Relaxed structures: F-43m BAs(111)B on R-3m KTbS2(0001)

8 cells of BAs(111)B on 6 of KTbS2(0001), with [10-1] along [1-100]; the film is strained by +3.5% and +3.5% in the plane and −0.7% along its normal. The learned potential PET-MAD placed the film on the substrate, for up to three pairs of terminations. DFT then relaxed up to 6 Å on each side of the interface, with the rest of the substrate held and the rest of the film rigid, and the same atoms of each slab alone.

The interface (64 As, 64 B, 18 K, 36 S and 18 Tb atoms), relaxed in r2SCAN+rVV10:
200
Lattice="-6.0574 -3.4972 0 6.0574 -10.4917 0 0 0 57.6" pbc="T T F"
K 1.992 -10.509 6.852
K -0.027 -7.011 6.852
K -2.046 -3.514 6.852
S 0.006 -11.652 8.725
S -2.013 -8.155 8.725
S 2.008 -8.165 8.687
S -4.032 -4.658 8.725
S -0.011 -4.668 8.687
S -2.03 -1.171 8.687
Tb -0.022 -9.338 10.207
Tb 4.054 -9.319 10.158
Tb -2.041 -5.841 10.207
Tb 2.035 -5.822 10.158
Tb -4.061 -2.344 10.207
Tb 0.015 -2.325 10.158
S 2.035 -10.481 11.667
S 6.04 -10.5 11.669
S 0.015 -6.984 11.667
S 4.021 -7.003 11.669
S -2.004 -3.486 11.667
S 2.002 -3.506 11.669
K 0 -11.657 13.797
K -2.019 -8.16 13.797
K 2.019 -8.16 13.797
K -4.038 -4.663 13.797
K 0 -4.663 13.797
K -2.019 -1.166 13.797
S 0 -9.326 15.946
S 4.038 -9.326 15.946
S -2.019 -5.829 15.946
S 2.019 -5.829 15.946
S -4.038 -2.332 15.946
S 0 -2.332 15.946
Tb 2.019 -10.492 17.435
Tb 0 -6.995 17.435
Tb 4.038 -6.994 17.435
Tb -2.019 -3.497 17.435
Tb 2.019 -3.497 17.435
Tb 0 0 17.435
S 0 -11.657 18.925
S -2.019 -8.16 18.925
S 2.019 -8.16 18.925
S -4.038 -4.663 18.925
S 0 -4.663 18.925
S -2.019 -1.166 18.925
K 0 -9.326 21.073
K 4.038 -9.326 21.073
K -2.019 -5.829 21.073
K 2.019 -5.829 21.073
K -4.038 -2.332 21.073
K 0 -2.332 21.073
S -2.009 -10.486 23.197
S 2.004 -10.503 23.194
S -4.03 -6.984 23.199
S -0.018 -7 23.193
S -6.046 -3.492 23.2
S -2.034 -3.503 23.195
Tb -0.02 -11.674 24.724
Tb 4.051 -11.648 24.687
Tb -2.046 -8.169 24.719
Tb 2.031 -8.152 24.677
Tb -4.055 -4.668 24.729
Tb 0.013 -4.653 24.683
S -0.001 -9.326 26.159
S 4.023 -9.329 26.156
S -2.014 -5.816 26.181
S 2.007 -5.837 26.157
S -4.025 -2.327 26.191
S -0.005 -2.333 26.153
K 1.993 -10.47 28.076
K -0.018 -7.024 28.052
K -1.956 -3.47 28.103
B -0.96 -11.087 30.61
B -3.989 -5.841 30.611
As 3.12 -11.145 31.154
As 0.077 -5.871 31.159
As 0.023 -12.778 31.322
As 0.034 -9.374 31.314
As 3.128 -7.587 31.299
As -3.007 -7.532 31.322
As 0.102 -2.338 31.313
As -3.009 -4.136 31.352
B 2.057 -12.782 31.992
B 5.072 -11.051 31.979
B 2.145 -9.451 31.974
B -0.969 -7.531 31.983
B 2.037 -5.803 31.975
B -0.892 -4.194 31.986
B -0.956 -11.084 32.312
B -3.985 -5.844 32.32
As 2.08 -9.347 34.076
As -0.959 -7.599 34.082
As 2.083 -5.843 34.079
As -0.951 -4.098 34.084
As -3.99 -2.352 34.088
As -0.944 -0.596 34.081
As -0.954 -11.089 34.264
As -3.983 -5.847 34.271
B 1.089 -11.093 34.801
B 4.087 -9.364 34.8
B -1.974 -9.324 34.807
B 1.069 -7.599 34.761
B -1.94 -5.849 34.801
B -5.002 -4.079 34.81
B 1.058 -4.12 34.802
B -1.96 -2.35 34.765
As 1.069 -11.096 36.868
As -1.96 -9.347 36.868
As 4.098 -9.347 36.868
As 1.069 -7.598 36.868
As -1.96 -5.85 36.868
As -4.989 -4.101 36.868
As 1.069 -4.101 36.868
As -1.96 -2.353 36.868
B 0.059 -12.844 37.535
B 3.088 -11.095 37.535
B 0.059 -9.347 37.535
B -2.97 -7.598 37.535
B 3.088 -7.598 37.535
B 0.059 -5.85 37.535
B -2.97 -4.101 37.535
B 0.059 -2.352 37.535
As 0.059 -12.844 39.609
As 3.088 -11.096 39.609
As 0.059 -9.347 39.609
As -2.969 -7.598 39.609
As 3.088 -7.598 39.609
As 0.059 -5.85 39.609
As -2.969 -4.101 39.609
As 0.059 -2.353 39.609
B -0.951 -11.095 40.276
B 2.078 -9.347 40.276
B -0.951 -7.598 40.276
B -3.979 -5.85 40.276
B 2.078 -5.85 40.276
B -0.951 -4.101 40.276
B -3.979 -2.352 40.276
B -0.951 -0.604 40.276
As -0.95 -11.096 42.349
As 2.078 -9.347 42.349
As -0.95 -7.598 42.349
As -3.979 -5.85 42.349
As 2.079 -5.85 42.349
As -0.95 -4.101 42.349
As -3.979 -2.353 42.349
As -0.95 -0.604 42.349
B 1.069 -11.095 43.016
B -1.96 -9.347 43.016
B 4.097 -9.347 43.016
B 1.069 -7.598 43.016
B -1.96 -5.85 43.016
B -4.989 -4.101 43.016
B 1.069 -4.101 43.016
B -1.96 -2.352 43.016
As 1.069 -11.096 45.09
As -1.96 -9.347 45.09
As 4.098 -9.347 45.09
As 1.069 -7.598 45.09
As -1.96 -5.85 45.09
As -4.989 -4.101 45.09
As 1.069 -4.101 45.09
As -1.96 -2.353 45.09
B 0.059 -12.844 45.757
B 3.088 -11.095 45.757
B 0.059 -9.347 45.757
B -2.97 -7.598 45.757
B 3.088 -7.598 45.757
B 0.059 -5.85 45.757
B -2.97 -4.101 45.757
B 0.059 -2.352 45.757
As 0.065 -12.838 47.822
As 3.089 -11.092 47.821
As 0.066 -9.347 47.821
As -2.969 -7.595 47.821
As 3.093 -7.595 47.821
As 0.065 -5.844 47.822
As -2.965 -4.097 47.821
As 0.066 -2.352 47.821
B -0.945 -7.596 48.446
B -0.946 -0.602 48.446
B -0.941 -11.094 48.502
B 2.082 -9.347 48.504
B -3.976 -5.85 48.504
B 2.08 -5.843 48.504
B -0.941 -4.099 48.502
B -3.977 -2.346 48.504
As -0.944 -7.594 50.583
As -0.944 -0.599 50.583
As 2.038 -12.758 50.662
As -0.861 -11.092 50.66
As 2.037 -9.425 50.66
As -4.021 -5.928 50.66
As 2.038 -5.763 50.662
As -0.861 -4.098 50.66
B -2.005 -9.426 50.776
B 4.051 -9.263 50.775
B 1.17 -7.595 50.777
B -2.006 -5.766 50.775
B -4.888 -4.098 50.777
B -2.005 -2.432 50.776

The strained slab of F-43m BAs(111)B alone (64 As and 64 B atoms), relaxed in r2SCAN+rVV10:
128
Lattice="-6.0574 -3.4972 0 6.0574 -10.4917 0 0 0 33.6" pbc="T T F"
B -0.965 -11.073 6.725
B -3.993 -5.826 6.725
As 3.109 -11.133 7.191
As 0.081 -5.888 7.191
As 0.014 -12.765 7.434
As 0.017 -9.386 7.43
As 3.141 -7.583 7.431
As -3.015 -7.519 7.434
As -3.011 -4.14 7.43
As 0.112 -2.337 7.431
B 2.064 -12.772 8.065
B 5.051 -11.047 8.065
B 2.14 -9.457 8.051
B -0.965 -7.527 8.065
B 2.023 -5.801 8.065
B -0.887 -4.211 8.051
B -0.958 -11.086 8.43
B -3.986 -5.839 8.431
As 2.075 -9.343 10.162
As -0.961 -7.592 10.172
As 2.078 -5.837 10.172
As -0.953 -4.097 10.161
As -3.99 -2.347 10.172
As -0.951 -0.592 10.171
As -0.957 -11.086 10.375
As -3.986 -5.84 10.375
B 1.088 -11.09 10.895
B 4.081 -9.362 10.895
B -1.977 -9.318 10.903
B 1.066 -7.593 10.853
B -1.941 -5.844 10.895
B -5.006 -4.072 10.903
B 1.053 -4.115 10.895
B -1.963 -2.348 10.853
As 1.065 -11.09 12.962
As -1.963 -9.342 12.962
As 4.094 -9.342 12.962
As 1.065 -7.593 12.962
As -1.963 -5.845 12.962
As -4.992 -4.096 12.962
As 1.065 -4.096 12.962
As -1.964 -2.347 12.962
B 0.055 -12.839 13.629
B 3.084 -11.09 13.629
B 0.055 -9.342 13.629
B -2.973 -7.593 13.629
B 3.084 -7.593 13.629
B 0.055 -5.844 13.629
B -2.973 -4.096 13.629
B 0.055 -2.347 13.629
As 0.056 -12.839 15.702
As 3.084 -11.09 15.702
As 0.056 -9.342 15.702
As -2.973 -7.593 15.702
As 3.084 -7.593 15.702
As 0.056 -5.845 15.702
As -2.973 -4.096 15.702
As 0.056 -2.347 15.702
B -0.954 -11.09 16.369
B 2.074 -9.341 16.369
B -0.954 -7.593 16.369
B -3.983 -5.844 16.369
B 2.074 -5.844 16.369
B -0.954 -4.096 16.369
B -3.983 -2.347 16.369
B -0.954 -0.599 16.369
As -0.954 -11.09 18.443
As 2.075 -9.342 18.443
As -0.954 -7.593 18.443
As -3.983 -5.845 18.443
As 2.075 -5.845 18.443
As -0.954 -4.096 18.443
As -3.983 -2.347 18.443
As -0.954 -0.599 18.443
B 1.065 -11.09 19.11
B -1.964 -9.342 19.11
B 4.093 -9.341 19.11
B 1.065 -7.593 19.11
B -1.964 -5.844 19.11
B -4.992 -4.096 19.11
B 1.065 -4.096 19.11
B -1.964 -2.347 19.11
As 1.065 -11.09 21.184
As -1.963 -9.342 21.184
As 4.094 -9.342 21.184
As 1.065 -7.593 21.184
As -1.963 -5.845 21.184
As -4.992 -4.096 21.184
As 1.065 -4.096 21.184
As -1.964 -2.347 21.184
B 0.055 -12.839 21.851
B 3.084 -11.09 21.851
B 0.055 -9.342 21.851
B -2.973 -7.593 21.851
B 3.084 -7.593 21.851
B 0.055 -5.844 21.851
B -2.973 -4.096 21.851
B 0.055 -2.347 21.851
As 0.061 -12.833 23.915
As 3.085 -11.087 23.915
As 0.062 -9.341 23.915
As -2.972 -7.59 23.915
As 3.089 -7.589 23.915
As 0.061 -5.839 23.915
As -2.968 -4.092 23.915
As 0.062 -2.347 23.915
B -0.949 -7.591 24.54
B -0.949 -0.596 24.54
B -0.945 -11.088 24.596
B 2.078 -9.342 24.597
B -3.979 -5.845 24.597
B 2.077 -5.838 24.598
B -0.945 -4.094 24.596
B -3.981 -2.341 24.598
As -0.948 -7.589 26.676
As -0.948 -0.594 26.676
As 2.034 -12.753 26.756
As -0.865 -11.087 26.754
As 2.033 -9.42 26.754
As -4.024 -5.923 26.754
As 2.034 -5.758 26.756
As -0.865 -4.093 26.754
B -2.009 -9.421 26.87
B 4.048 -9.258 26.869
B 1.166 -7.59 26.871
B -2.01 -5.76 26.869
B -4.891 -4.093 26.871
B -2.009 -2.426 26.87

The interface (64 As, 64 B, 18 K, 36 S and 18 Tb atoms), relaxed in r2SCAN+rVV10:
200
Lattice="-6.0574 -3.4972 0 6.0574 -10.4917 0 0 0 60.48" pbc="T T F"
K 1.992 -10.509 7.48
K -0.027 -7.011 7.48
K -2.046 -3.514 7.48
S 2.008 -8.165 9.315
S -0.011 -4.668 9.315
S -2.03 -1.171 9.315
S 0.006 -11.652 9.353
S -2.013 -8.155 9.353
S -4.032 -4.658 9.353
Tb -0.022 -9.338 10.836
Tb 4.054 -9.319 10.786
Tb -2.041 -5.841 10.836
Tb 2.035 -5.822 10.786
Tb -4.061 -2.344 10.836
Tb 0.015 -2.325 10.786
S 2.035 -10.481 12.295
S 6.04 -10.5 12.297
S 0.015 -6.984 12.295
S 4.021 -7.003 12.297
S -2.004 -3.486 12.295
S 2.002 -3.506 12.297
K 0 -11.657 14.425
K -2.019 -8.16 14.425
K 2.019 -8.16 14.425
K -4.038 -4.663 14.425
K 0 -4.663 14.425
K -2.019 -1.166 14.425
S 0 -9.326 16.574
S 4.038 -9.326 16.574
S -2.019 -5.829 16.574
S 2.019 -5.829 16.574
S -4.038 -2.332 16.574
S 0 -2.332 16.574
Tb 2.019 -10.492 18.063
Tb 0 -6.995 18.063
Tb 4.038 -6.994 18.063
Tb -2.019 -3.497 18.063
Tb 2.019 -3.497 18.063
Tb 0 0 18.063
S 0 -11.657 19.553
S -2.019 -8.16 19.553
S 2.019 -8.16 19.553
S -4.038 -4.663 19.553
S 0 -4.663 19.553
S -2.019 -1.166 19.553
K 0 -9.326 21.702
K 4.038 -9.326 21.702
K -2.019 -5.829 21.702
K 2.019 -5.829 21.702
K -4.038 -2.332 21.702
K 0 -2.332 21.702
S 0.008 -13.972 23.834
S -2.006 -10.499 23.846
S 1.996 -10.5 23.836
S -4.01 -6.994 23.817
S -0.003 -7.022 23.818
S -2.026 -3.498 23.809
Tb 4.045 -11.646 25.318
Tb 2.03 -8.164 25.348
Tb -4.044 -4.669 25.342
Tb 0.025 -4.667 25.289
Tb -0.021 -11.668 25.4
Tb -2.021 -8.184 25.369
S 0.005 -2.344 26.731
S 4.012 -9.354 26.805
S 0.025 -9.329 26.843
S -1.996 -5.827 26.761
S 2.007 -5.83 26.774
S -4.019 -2.324 26.792
K -1.978 -3.511 28.692
K 0 -6.953 28.785
K 2.037 -10.568 28.986
As -1.032 -12.084 31.269
As -3.999 -3.382 31.301
As -1.063 -1.667 31.293
As -1.041 -8.705 31.495
As 2.075 -6.906 31.491
As -1.038 -5.103 31.515
B -1.995 -10.451 32.309
B -2.065 -3.318 32.287
B 0.712 -8.142 32.376
B -1.44 -6.908 32.372
B 0.722 -5.661 32.373
B -5.555 -4.32 32.435
B 0.538 -12.979 32.461
B 4.998 -10.355 32.459
As -2.018 -10.408 34.337
As 1.019 -8.672 34.341
As -2.045 -6.892 34.34
As -5.096 -5.078 34.335
As 1.012 -5.13 34.341
As -2.032 -3.381 34.322
As 0.969 -12.209 34.353
As 4.11 -10.39 34.352
B 3.024 -12.142 34.983
B -0.012 -10.421 34.996
B -3.024 -8.661 35
B 3.049 -8.653 34.997
B -0.005 -6.898 35.009
B -3.05 -5.121 34.984
B -0.018 -3.373 34.985
B -0.003 -13.895 35.139
As -0.003 -13.895 37.09
As 3.026 -12.146 37.09
As -0.003 -10.397 37.09
As -3.032 -8.649 37.09
As 3.026 -8.649 37.09
As -0.003 -6.9 37.09
As -3.032 -5.152 37.09
As -0.003 -3.403 37.09
B -1.013 -12.146 37.757
B 2.016 -10.397 37.757
B -1.013 -8.649 37.757
B -4.042 -6.9 37.757
B 2.016 -6.9 37.757
B -1.013 -5.151 37.757
B -4.042 -3.403 37.757
B -1.013 -1.654 37.757
As -1.013 -12.146 39.831
As 2.016 -10.397 39.831
As -1.013 -8.649 39.831
As -4.041 -6.9 39.831
As 2.016 -6.9 39.831
As -1.013 -5.152 39.831
As -4.041 -3.403 39.831
As -1.013 -1.654 39.831
B 1.006 -12.146 40.498
B -2.023 -10.397 40.498
B 4.035 -10.397 40.498
B 1.006 -8.649 40.498
B -2.023 -6.9 40.498
B -5.051 -5.151 40.498
B 1.006 -5.151 40.498
B -2.023 -3.403 40.498
As 1.007 -12.146 42.572
As -2.022 -10.397 42.572
As 4.035 -10.397 42.572
As 1.006 -8.649 42.572
As -2.022 -6.9 42.572
As -5.051 -5.152 42.572
As 1.007 -5.152 42.572
As -2.022 -3.403 42.572
B -0.003 -13.894 43.238
B 3.025 -12.146 43.238
B -0.003 -10.397 43.238
B -3.032 -8.649 43.238
B 3.025 -8.649 43.238
B -0.004 -6.9 43.238
B -3.032 -5.151 43.238
B -0.004 -3.403 43.238
As -0.003 -13.895 45.312
As 3.026 -12.146 45.312
As -0.003 -10.397 45.312
As -3.032 -8.649 45.312
As 3.026 -8.649 45.312
As -0.003 -6.9 45.312
As -3.032 -5.152 45.312
As -0.003 -3.403 45.312
B -1.013 -12.146 45.979
B 2.016 -10.397 45.979
B -1.013 -8.649 45.979
B -4.042 -6.9 45.979
B 2.016 -6.9 45.979
B -1.013 -5.151 45.979
B -4.042 -3.403 45.979
B -1.013 -1.654 45.979
As -1.034 -12.137 48.035
As 2.028 -10.355 48.036
As -4.029 -6.858 48.036
As 2.033 -6.918 48.043
As -1.034 -5.142 48.035
As -4.024 -3.42 48.043
As -1.024 -8.643 48.099
As -1.024 -1.649 48.099
B 1.012 -12.132 48.43
B 1.012 -5.137 48.43
B -2.013 -10.381 48.799
B 4.043 -10.389 48.781
B 0.987 -8.633 48.797
B -2.014 -6.892 48.781
B -5.07 -5.136 48.797
B -2.013 -3.387 48.799
As 1.013 -12.137 50.401
As 1.013 -5.142 50.401
As -2.008 -10.387 51.005
As 4.035 -10.385 50.985
As 1.009 -8.63 51.001
As -2.023 -6.887 50.985
As -5.048 -5.133 51.001
As -2.008 -3.393 51.005
B 3.029 -8.643 51.202
B -3.028 -5.146 51.202
B 0.114 -13.665 51.479
B 2.789 -12.135 51.465
B 0.134 -10.6 51.491
B 0.114 -6.67 51.479
B 2.789 -5.14 51.465
B 0.134 -3.605 51.491
As 1.046 -12.125 53.026
As 1.046 -5.13 53.026

The strained slab of F-43m BAs(111)B alone (64 As and 64 B atoms), relaxed in r2SCAN+rVV10:
128
Lattice="-6.0574 -3.4972 0 6.0574 -10.4917 0 0 0 35.84" pbc="T T F"
As -1.015 -12.135 6.998
As -4.015 -3.393 6.973
As -1.028 -1.669 6.974
As -1.019 -8.708 7.198
As 2.075 -6.921 7.198
As -1.025 -5.125 7.173
B -1.979 -10.467 8.034
B -2.087 -3.284 7.982
B 0.719 -8.144 8.085
B -1.402 -6.913 8.099
B 0.713 -5.692 8.099
B 0.528 -13.024 8.232
B 5.041 -10.416 8.232
B -5.531 -4.315 8.21
As -2.026 -3.388 10.031
As 0.98 -12.223 10.098
As -2.004 -10.422 10.066
As 4.121 -10.409 10.099
As 1.03 -8.682 10.056
As -2.028 -6.903 10.063
As -5.081 -5.093 10.091
As 1.018 -5.144 10.062
B 3.035 -12.156 10.725
B 0.001 -10.427 10.732
B -3.015 -8.672 10.728
B 3.054 -8.664 10.732
B 0.008 -6.913 10.749
B -3.03 -5.134 10.717
B -0.013 -3.392 10.717
B 0.009 -13.908 10.889
As 0.007 -13.905 12.829
As 3.035 -12.156 12.829
As 0.007 -10.408 12.829
As -3.022 -8.659 12.829
As 3.035 -8.659 12.829
As 0.007 -6.91 12.829
As -3.022 -5.162 12.829
As 0.007 -3.413 12.829
B -1.003 -12.156 13.495
B 2.026 -10.407 13.495
B -1.003 -8.659 13.495
B -4.032 -6.91 13.495
B 2.026 -6.91 13.495
B -1.003 -5.161 13.495
B -4.032 -3.413 13.495
B -1.003 -1.664 13.495
As -1.003 -12.156 15.569
As 2.026 -10.408 15.569
As -1.003 -8.659 15.569
As -4.032 -6.91 15.569
As 2.026 -6.91 15.569
As -1.003 -5.162 15.569
As -4.032 -3.413 15.569
As -1.003 -1.664 15.569
B 1.016 -12.156 16.236
B -2.013 -10.407 16.236
B 4.045 -10.407 16.236
B 1.016 -8.659 16.236
B -2.013 -6.91 16.236
B -5.041 -5.161 16.236
B 1.016 -5.161 16.236
B -2.013 -3.413 16.236
As 1.016 -12.156 18.31
As -2.012 -10.408 18.31
As 4.045 -10.408 18.31
As 1.016 -8.659 18.31
As -2.012 -6.91 18.31
As -5.041 -5.162 18.31
As 1.016 -5.162 18.31
As -2.012 -3.413 18.31
B 0.006 -13.905 18.977
B 3.035 -12.156 18.977
B 0.006 -10.407 18.977
B -3.022 -8.659 18.977
B 3.035 -8.659 18.977
B 0.006 -6.91 18.977
B -3.022 -5.161 18.977
B 0.006 -3.413 18.977
As 0.007 -13.905 21.05
As 3.035 -12.156 21.05
As 0.007 -10.408 21.05
As -3.022 -8.659 21.05
As 3.035 -8.659 21.05
As 0.007 -6.91 21.05
As -3.022 -5.162 21.05
As 0.007 -3.413 21.05
B -1.003 -12.156 21.717
B 2.026 -10.407 21.717
B -1.003 -8.659 21.717
B -4.032 -6.91 21.717
B 2.026 -6.91 21.717
B -1.003 -5.161 21.717
B -4.032 -3.413 21.717
B -1.003 -1.664 21.717
As -1.024 -12.147 23.773
As 2.038 -10.365 23.774
As -1.014 -8.653 23.837
As -4.019 -6.868 23.774
As 2.043 -6.928 23.781
As -1.024 -5.152 23.773
As -4.014 -3.43 23.781
As -1.014 -1.659 23.837
B 1.022 -12.142 24.168
B 1.022 -5.147 24.168
B -2.003 -10.392 24.538
B 4.053 -10.399 24.519
B 0.997 -8.643 24.535
B -2.004 -6.902 24.519
B -5.061 -5.146 24.535
B -2.003 -3.397 24.538
As 1.023 -12.147 26.14
As 1.023 -5.152 26.14
As -1.998 -10.398 26.743
As 4.044 -10.395 26.723
As 1.019 -8.64 26.739
As -2.013 -6.898 26.723
As -5.038 -5.143 26.739
As -1.998 -3.403 26.743
B 3.039 -8.653 26.941
B -3.019 -5.156 26.941
B 0.124 -13.675 27.217
B 2.799 -12.145 27.203
B 0.143 -10.61 27.229
B 0.124 -6.68 27.217
B 2.799 -5.151 27.203
B 0.143 -3.615 27.229
As 1.056 -12.135 28.764
As 1.056 -5.14 28.764
